Relaxed point defects in Ni3N (P6322)

Each is one defect in a periodic cell, named by the atoms that it adds and removes. Nearby atoms may have rearranged, and its site needn't be the most stable one. Unless it was free, the lattice is the bulk crystal's, which may come from another functional.

One interstitial N atom (N17Ni48), relaxed in r2SCAN with the lattice free:
65
Lattice="-4.6073 -7.981 0.0003 -9.2154 0.0004 -0.0002 2.3038 -3.9904 -8.4597" pbc="T T T"
N -6.911 -9.312 -7.423
N -2.299 -9.192 -7.423
N -4.501 -5.377 -7.422
N -0.103 -5.381 -7.423
N -6.909 -3.989 -7.423
Ni -6.148 -10.643 -6.361
Ni -8.445 -9.305 -6.359
Ni -3.842 -9.287 -6.37
Ni -6.135 -7.986 -6.362
Ni -8.463 -6.667 -6.368
Ni -6.13 -5.328 -6.351
Ni -3.814 -3.994 -6.367
Ni 0.757 -3.996 -6.352
Ni -10.745 -10.63 -6.349
Ni -1.504 -7.958 -6.343
Ni -3.834 -6.687 -6.344
Ni -1.568 -5.307 -6.341
N -6.93 -6.692 -5.285
N -2.305 -6.652 -5.265
N -4.558 -2.66 -5.276
N -0.021 -2.616 -5.285
Ni -9.981 -9.306 -4.256
Ni -5.371 -6.653 -4.258
Ni -0.767 -3.986 -4.262
Ni -7.686 -2.67 -4.252
Ni -5.369 -9.27 -4.236
Ni -7.709 -7.998 -4.242
Ni -3.088 -7.987 -4.238
Ni -9.972 -6.665 -4.241
Ni -7.658 -5.323 -4.25
Ni -3.069 -5.304 -4.244
Ni -5.382 -3.977 -4.242
Ni -3.035 -2.681 -4.233
N -11.52 -9.312 -3.193
N -6.905 -9.308 -3.179
N -9.209 -5.318 -3.206
N -4.61 -5.323 -3.193
Ni -10.75 -5.279 -2.153
Ni -10.745 -7.983 -2.129
Ni -6.134 -7.962 -2.136
Ni -8.476 -6.669 -2.143
Ni -3.831 -6.664 -2.144
Ni -6.143 -5.317 -2.127
Ni -8.408 -4.007 -2.149
Ni -3.823 -3.997 -2.141
Ni -6.156 -2.673 -2.147
Ni -1.531 -2.663 -2.123
Ni -8.458 -1.332 -2.134
Ni -3.846 -1.315 -2.144
N -11.493 -6.609 -1.11
N -6.956 -6.648 -1.1
N -9.187 -2.702 -1.101
N -4.609 -2.662 -1.12
Ni -12.273 -7.982 -0.036
Ni -7.701 -7.987 -0.017
Ni -9.976 -6.653 -0.026
Ni -5.375 -6.637 -0.034
Ni -7.679 -5.312 -0.023
Ni -3.061 -5.299 -0.019
Ni -9.986 -3.995 -0.024
Ni -5.403 -3.968 -0.042
Ni -7.659 -2.675 -0.015
Ni -3.076 -2.697 -0.044
Ni -5.339 -1.316 -0.043
Ni -0.777 -1.338 -0.034
